Relaxed structures: Pm-3m Cu3Au(110) on P-3m1 BaMg2P2(0001)

4 cells of Cu3Au(110) on 5 of BaMg2P2(0001), with [001] along [1-100]; the film is strained by +3.2% and +1.1% in the plane and −1.3% along its normal. The learned potential PET-MAD placed the film on the substrate, for up to three pairs of terminations. DFT then relaxed up to 6 Å on each side of the interface, with the rest of the substrate held and the rest of the film rigid, and the same atoms of each slab alone.

The interface (20 Au, 15 Ba, 60 Cu, 30 Mg and 30 P atoms), relaxed in r2SCAN+rVV10:
155
Lattice="0 7.5345 0 -10.8751 -3.7672 0 0 0 48" pbc="T T F"
Mg -8.706 -2.51 7.168
Mg -6.531 1.257 7.168
Mg -2.181 1.257 7.168
Mg -4.356 5.025 7.168
Mg -0.006 5.025 7.168
P -6.529 -1.256 7.72
P -8.704 2.511 7.72
P -4.354 2.511 7.72
P -0.004 2.511 7.72
P -2.179 6.279 7.72
Ba -10.874 -3.764 9.901
Ba -8.699 0.003 9.901
Ba -4.349 0.003 9.901
Ba -6.524 3.77 9.901
Ba -2.174 3.77 9.901
P -8.7 -2.511 11.986
P -6.525 1.256 11.986
P -2.175 1.256 11.986
P -4.35 5.023 11.986
P 0 5.023 11.986
Mg -6.525 -1.256 12.745
Mg -8.7 2.511 12.745
Mg -4.35 2.511 12.745
Mg 0 2.511 12.745
Mg -2.175 6.279 12.745
Mg -8.7 -2.511 14.602
Mg -6.525 1.256 14.602
Mg -2.175 1.256 14.602
Mg -4.35 5.023 14.602
Mg 0 5.023 14.602
P -6.525 -1.256 15.361
P -8.7 2.511 15.361
P -4.35 2.511 15.361
P 0 2.511 15.361
P -2.175 6.279 15.361
Ba -8.7 0 17.463
Ba -4.35 0 17.463
Ba 0 0 17.463
Ba -6.525 3.767 17.463
Ba -2.175 3.767 17.463
P -8.7 -2.511 19.564
P -6.525 1.256 19.564
P -2.175 1.256 19.564
P -4.35 5.023 19.564
P 0 5.023 19.564
Mg -6.525 -1.256 20.323
Mg -8.7 2.511 20.323
Mg -4.35 2.511 20.323
Mg 0 2.511 20.323
Mg -2.175 6.279 20.323
Mg -8.7 -2.511 22.18
Mg -6.525 1.256 22.18
Mg -2.175 1.256 22.18
Mg -4.35 5.023 22.18
Mg 0 5.023 22.18
P -6.525 -1.256 22.939
P -8.7 2.511 22.939
P -4.35 2.511 22.939
P 0 2.511 22.939
P -2.175 6.279 22.939
Ba -8.712 0.014 24.987
Ba -4.331 -0.012 25.039
Ba -6.514 3.786 24.977
Ba -0.017 7.516 25.047
Ba -2.173 3.746 25.077
P -8.706 -2.52 26.976
P -6.516 1.252 26.959
P -4.429 5.012 27.192
P -10.783 1.234 27.258
P -2.189 1.209 27.305
Mg -6.66 -1.169 27.843
Mg -8.529 2.598 27.84
Mg -10.768 -1.235 27.862
Mg -4.474 2.556 27.861
Mg -2.186 6.26 27.881
Cu -9.072 -2.787 29.281
Cu -6.225 1.002 29.273
Cu -3.508 0.785 29.381
Cu -0.952 0.803 29.381
Cu -0.749 4.631 29.394
Cu -3.733 4.665 29.376
Cu -9.235 0.715 29.461
Cu -6.13 4.469 29.514
Au -7.588 -1.02 30.484
Cu -4.965 -0.927 30.485
Au -7.756 2.717 30.497
Cu -10.385 2.843 30.488
Au -2.238 2.812 30.529
Cu -10.43 -1.156 30.575
Cu -4.89 2.62 30.577
Au -2.229 6.403 30.605
Cu -9.013 -2.904 31.84
Cu -6.32 0.862 31.841
Cu -9.01 0.796 31.885
Cu -3.557 0.818 31.875
Cu -0.909 0.819 31.872
Cu -6.354 4.568 31.91
Cu -3.667 4.587 31.869
Cu -0.809 4.58 31.88
Cu -7.67 -1.06 33.139
Au -4.963 -1.055 33.14
Au -10.381 2.711 33.137
Cu -7.676 2.698 33.146
Cu -2.233 2.697 33.141
Au -10.382 -1.07 33.177
Au -4.957 2.699 33.176
Cu -2.234 6.461 33.182
Cu -9.029 -2.946 34.44
Cu -9.029 0.822 34.44
Cu -6.31 0.822 34.44
Cu -3.592 0.822 34.44
Cu -0.873 0.822 34.44
Cu -6.31 4.589 34.44
Cu -3.592 4.589 34.44
Cu -0.873 4.589 34.44
Cu -10.389 -1.062 35.74
Au -7.67 -1.062 35.74
Cu -4.951 -1.062 35.74
Cu -10.389 2.705 35.74
Au -7.67 2.705 35.74
Cu -4.951 2.705 35.74
Au -2.232 2.705 35.74
Au -2.232 6.473 35.74
Cu -9.023 -2.947 37.037
Cu -9.023 0.82 37.037
Cu -6.316 0.821 37.037
Cu -3.586 0.82 37.037
Cu -0.878 0.821 37.037
Cu -6.316 4.589 37.037
Cu -3.586 4.588 37.037
Cu -0.878 4.589 37.037
Au -10.387 -1.063 38.295
Cu -7.669 -1.062 38.317
Au -4.949 -1.063 38.295
Au -10.387 2.704 38.295
Cu -7.669 2.705 38.317
Au -4.949 2.704 38.295
Cu -2.232 2.705 38.317
Cu -2.232 6.472 38.317
Cu -9.034 -2.946 39.663
Cu -9.034 0.821 39.663
Cu -6.302 0.82 39.663
Cu -3.597 0.821 39.663
Cu -0.865 0.82 39.663
Cu -6.302 4.587 39.663
Cu -3.597 4.588 39.663
Cu -0.865 4.587 39.663
Cu -10.386 -1.064 40.825
Cu -4.948 -1.064 40.825
Cu -10.386 2.704 40.825
Cu -4.948 2.704 40.825
Au -7.668 -1.063 40.874
Au -7.668 2.705 40.874
Au -2.23 2.705 40.874
Au -2.23 6.472 40.874

The strained slab of Pm-3m Cu3Au(110) alone (20 Au and 60 Cu atoms), relaxed in r2SCAN+rVV10:
80
Lattice="0 7.5345 0 -10.8751 -3.7672 0 0 0 25.6" pbc="T T F"
Cu -9.161 -2.964 7.091
Cu -9.161 0.803 7.091
Cu -6.186 0.804 7.092
Cu -3.724 0.803 7.091
Cu -0.749 0.804 7.092
Cu -6.186 4.571 7.092
Cu -3.724 4.57 7.091
Cu -0.749 4.571 7.092
Cu -10.393 -1.08 8.136
Au -7.674 -1.08 8.078
Cu -4.955 -1.08 8.136
Cu -10.393 2.687 8.136
Au -7.674 2.687 8.078
Cu -4.955 2.687 8.136
Au -2.236 2.687 8.078
Au -2.236 6.454 8.078
Cu -9.01 -2.965 9.508
Cu -9.01 0.803 9.508
Cu -6.339 0.805 9.508
Cu -3.572 0.803 9.508
Cu -0.902 0.805 9.508
Cu -6.339 4.572 9.508
Cu -3.572 4.57 9.508
Cu -0.902 4.572 9.508
Cu -7.675 -1.08 10.746
Cu -7.675 2.687 10.746
Cu -2.237 2.687 10.746
Cu -2.237 6.455 10.746
Au -10.393 -1.08 10.766
Au -4.956 -1.08 10.766
Au -10.393 2.687 10.766
Au -4.956 2.687 10.766
Cu -9.034 -2.963 12.053
Cu -9.034 0.804 12.053
Cu -6.316 0.804 12.053
Cu -3.597 0.804 12.053
Cu -0.878 0.804 12.053
Cu -6.316 4.571 12.053
Cu -3.597 4.571 12.053
Cu -0.878 4.571 12.053
Cu -10.394 -1.08 13.354
Au -7.675 -1.08 13.354
Cu -4.956 -1.08 13.354
Cu -10.394 2.688 13.354
Au -7.675 2.688 13.354
Cu -4.956 2.688 13.354
Au -2.238 2.688 13.354
Au -2.238 6.455 13.354
Cu -9.029 -2.965 14.651
Cu -9.029 0.803 14.651
Cu -6.321 0.804 14.651
Cu -3.591 0.803 14.651
Cu -0.883 0.804 14.651
Cu -6.321 4.571 14.651
Cu -3.591 4.57 14.651
Cu -0.883 4.571 14.651
Au -10.392 -1.081 15.909
Cu -7.675 -1.08 15.931
Au -4.955 -1.081 15.909
Au -10.392 2.686 15.909
Cu -7.675 2.687 15.931
Au -4.955 2.686 15.909
Cu -2.237 2.687 15.931
Cu -2.237 6.454 15.931
Cu -9.04 -2.964 17.277
Cu -9.04 0.803 17.277
Cu -6.307 0.802 17.276
Cu -3.602 0.803 17.277
Cu -0.87 0.802 17.276
Cu -6.307 4.569 17.276
Cu -3.602 4.571 17.277
Cu -0.87 4.569 17.276
Cu -10.391 -1.081 18.439
Cu -4.953 -1.081 18.439
Cu -10.391 2.686 18.439
Cu -4.953 2.686 18.439
Au -7.673 -1.08 18.488
Au -7.673 2.687 18.488
Au -2.236 2.687 18.488
Au -2.236 6.454 18.488

The interface (20 Au, 15 Ba, 60 Cu, 30 Mg and 30 P atoms), relaxed in r2SCAN+rVV10:
155
Lattice="0 7.5345 0 -10.8751 -3.7672 0 0 0 48" pbc="T T F"
Mg -8.706 -2.51 7.184
Mg -6.531 1.257 7.184
Mg -2.181 1.257 7.184
Mg -4.356 5.025 7.184
Mg -0.006 5.025 7.184
P -6.529 -1.256 7.736
P -8.704 2.511 7.736
P -4.354 2.511 7.736
P -0.004 2.511 7.736
P -2.179 6.279 7.736
Ba -10.874 -3.764 9.917
Ba -8.699 0.003 9.917
Ba -4.349 0.003 9.917
Ba -6.524 3.77 9.917
Ba -2.174 3.77 9.917
P -8.7 -2.511 12.002
P -6.525 1.256 12.002
P -2.175 1.256 12.002
P -4.35 5.023 12.002
P 0 5.023 12.002
Mg -6.525 -1.256 12.761
Mg -8.7 2.511 12.761
Mg -4.35 2.511 12.761
Mg 0 2.511 12.761
Mg -2.175 6.279 12.761
Mg -8.7 -2.511 14.618
Mg -6.525 1.256 14.618
Mg -2.175 1.256 14.618
Mg -4.35 5.023 14.618
Mg 0 5.023 14.618
P -6.525 -1.256 15.377
P -8.7 2.511 15.377
P -4.35 2.511 15.377
P 0 2.511 15.377
P -2.175 6.279 15.377
Ba -8.7 0 17.479
Ba -4.35 0 17.479
Ba 0 0 17.479
Ba -6.525 3.767 17.479
Ba -2.175 3.767 17.479
P -8.7 -2.511 19.58
P -6.525 1.256 19.58
P -2.175 1.256 19.58
P -4.35 5.023 19.58
P 0 5.023 19.58
Mg -6.525 -1.256 20.339
Mg -8.7 2.511 20.339
Mg -4.35 2.511 20.339
Mg 0 2.511 20.339
Mg -2.175 6.279 20.339
Mg -8.7 -2.511 22.197
Mg -6.525 1.256 22.197
Mg -2.175 1.256 22.197
Mg -4.35 5.023 22.197
Mg 0 5.023 22.197
P -6.525 -1.256 22.955
P -8.7 2.511 22.955
P -4.35 2.511 22.955
P 0 2.511 22.955
P -2.175 6.279 22.955
Ba -10.871 -3.741 25.018
Ba -2.189 3.773 25.002
Ba -8.683 -0.018 25.051
Ba -4.364 -0.005 25.065
Ba -6.532 3.739 25.078
P -0.022 5.028 26.936
P -2.184 1.27 27.074
P -4.283 5.021 27.115
P -8.702 -2.518 27.204
P -6.602 1.224 27.32
Mg -6.501 -1.272 27.888
Mg -8.86 2.554 27.922
Mg -4.273 2.552 27.876
Mg -0.066 2.576 27.876
Mg -2.064 6.346 27.974
Cu -7.809 0.729 29.439
Au -10.661 0.968 29.429
Cu -2.378 1.139 29.382
Cu -7.99 4.69 29.425
Au -5.192 0.695 29.504
Cu -2.448 4.219 29.531
Au -5.08 4.611 29.478
Au -10.602 -3.198 29.563
Cu -9.288 -1.031 30.691
Cu -6.512 2.723 30.716
Cu -1.253 6.419 30.746
Cu -6.547 -1.164 30.769
Cu -3.76 -1.062 30.763
Cu -9.104 2.604 30.754
Cu -3.911 2.622 30.808
Cu -0.927 2.674 30.792
Au -7.846 0.749 32.026
Cu -5.159 0.72 32.046
Cu -10.593 0.833 32.008
Au -2.43 0.83 32.009
Au -2.461 4.507 32.048
Au -7.914 4.551 32.015
Cu -5.174 4.55 32.031
Cu -10.598 -3.039 32.069
Cu -9.253 -1.107 33.314
Cu -3.779 -1.107 33.336
Cu -6.522 2.653 33.312
Cu -1.103 6.423 33.337
Cu -6.538 -1.128 33.36
Cu -9.218 2.643 33.35
Cu -3.811 2.65 33.362
Cu -1.082 2.661 33.354
Au -10.599 -2.998 34.611
Au -10.599 0.769 34.611
Cu -7.88 0.769 34.611
Au -5.161 0.769 34.611
Cu -2.443 0.769 34.611
Cu -7.88 4.536 34.611
Au -5.161 4.537 34.611
Cu -2.443 4.537 34.611
Cu -9.239 -1.114 35.912
Cu -6.521 -1.114 35.912
Cu -3.802 -1.114 35.912
Cu -9.239 2.653 35.912
Cu -6.521 2.653 35.912
Cu -3.802 2.653 35.912
Cu -1.083 2.653 35.912
Cu -1.083 6.42 35.912
Cu -10.598 -2.998 37.221
Cu -10.598 0.769 37.221
Au -7.878 0.769 37.193
Cu -5.161 0.769 37.221
Au -2.441 0.769 37.193
Au -7.878 4.536 37.193
Cu -5.161 4.536 37.221
Au -2.441 4.536 37.193
Cu -9.271 -1.115 38.436
Cu -6.487 -1.115 38.438
Cu -3.834 -1.115 38.436
Cu -9.271 2.652 38.436
Cu -6.487 2.652 38.438
Cu -3.834 2.652 38.436
Cu -1.049 2.652 38.438
Cu -1.049 6.419 38.438
Cu -7.876 0.768 39.821
Cu -2.438 0.768 39.821
Cu -7.876 4.535 39.821
Cu -2.438 4.535 39.821
Au -10.595 -3 39.885
Au -10.595 0.767 39.885
Au -5.157 0.768 39.885
Au -5.157 4.535 39.885
Cu -9.107 -1.116 40.855
Cu -6.644 -1.116 40.856
Cu -3.669 -1.116 40.855
Cu -9.107 2.651 40.855
Cu -6.644 2.651 40.856
Cu -3.669 2.651 40.855
Cu -1.207 2.651 40.856
Cu -1.207 6.418 40.856

The strained slab of Pm-3m Cu3Au(110) alone (20 Au and 60 Cu atoms), relaxed in r2SCAN+rVV10:
80
Lattice="0 7.5345 0 -10.8751 -3.7672 0 0 0 25.6" pbc="T T F"
Au -10.612 -3.013 7.115
Au -10.612 0.756 7.115
Cu -7.893 0.754 7.142
Au -5.174 0.756 7.115
Cu -2.456 0.757 7.142
Cu -7.893 4.524 7.142
Au -5.174 4.522 7.115
Cu -2.456 4.52 7.142
Cu -9.23 -1.128 8.317
Cu -6.556 -1.128 8.317
Cu -3.792 -1.128 8.317
Cu -9.227 2.639 8.316
Cu -6.557 2.639 8.317
Cu -3.792 2.639 8.319
Cu -1.118 2.639 8.318
Cu -1.121 6.406 8.316
Cu -10.611 -3.011 9.661
Cu -10.612 0.755 9.661
Au -7.893 0.756 9.668
Cu -5.174 0.756 9.661
Au -2.455 0.756 9.668
Au -7.893 4.523 9.668
Cu -5.174 4.523 9.661
Au -2.455 4.524 9.668
Cu -9.263 -1.127 10.941
Cu -6.524 -1.128 10.941
Cu -3.826 -1.127 10.941
Cu -9.263 2.641 10.941
Cu -6.523 2.639 10.941
Cu -3.825 2.641 10.941
Cu -1.087 2.639 10.942
Cu -1.085 6.406 10.941
Au -10.612 -3.01 12.242
Au -10.612 0.757 12.242
Cu -7.894 0.757 12.242
Au -5.175 0.757 12.242
Cu -2.456 0.757 12.242
Cu -7.894 4.524 12.242
Au -5.175 4.524 12.242
Cu -2.456 4.524 12.242
Cu -9.253 -1.127 13.542
Cu -6.534 -1.127 13.542
Cu -3.815 -1.127 13.542
Cu -9.253 2.641 13.542
Cu -6.534 2.64 13.542
Cu -3.815 2.64 13.542
Cu -1.097 2.64 13.542
Cu -1.097 6.408 13.542
Au -7.892 0.757 14.823
Au -2.454 0.757 14.823
Au -7.892 4.524 14.823
Au -2.454 4.524 14.823
Cu -10.612 -3.011 14.851
Cu -10.612 0.756 14.851
Cu -5.174 0.756 14.851
Cu -5.174 4.524 14.851
Cu -9.285 -1.127 16.067
Cu -6.5 -1.128 16.068
Cu -3.847 -1.127 16.067
Cu -9.285 2.64 16.067
Cu -6.5 2.64 16.068
Cu -3.847 2.64 16.067
Cu -1.062 2.64 16.068
Cu -1.062 6.407 16.068
Au -10.608 -3.012 17.515
Au -10.608 0.755 17.515
Cu -7.889 0.755 17.451
Au -5.17 0.755 17.515
Cu -2.452 0.755 17.451
Cu -7.889 4.523 17.451
Au -5.17 4.522 17.515
Cu -2.452 4.523 17.451
Cu -9.12 -1.129 18.485
Cu -6.658 -1.129 18.486
Cu -3.683 -1.129 18.485
Cu -9.12 2.639 18.485
Cu -6.658 2.639 18.486
Cu -3.683 2.639 18.485
Cu -1.22 2.639 18.486
Cu -1.22 6.406 18.486
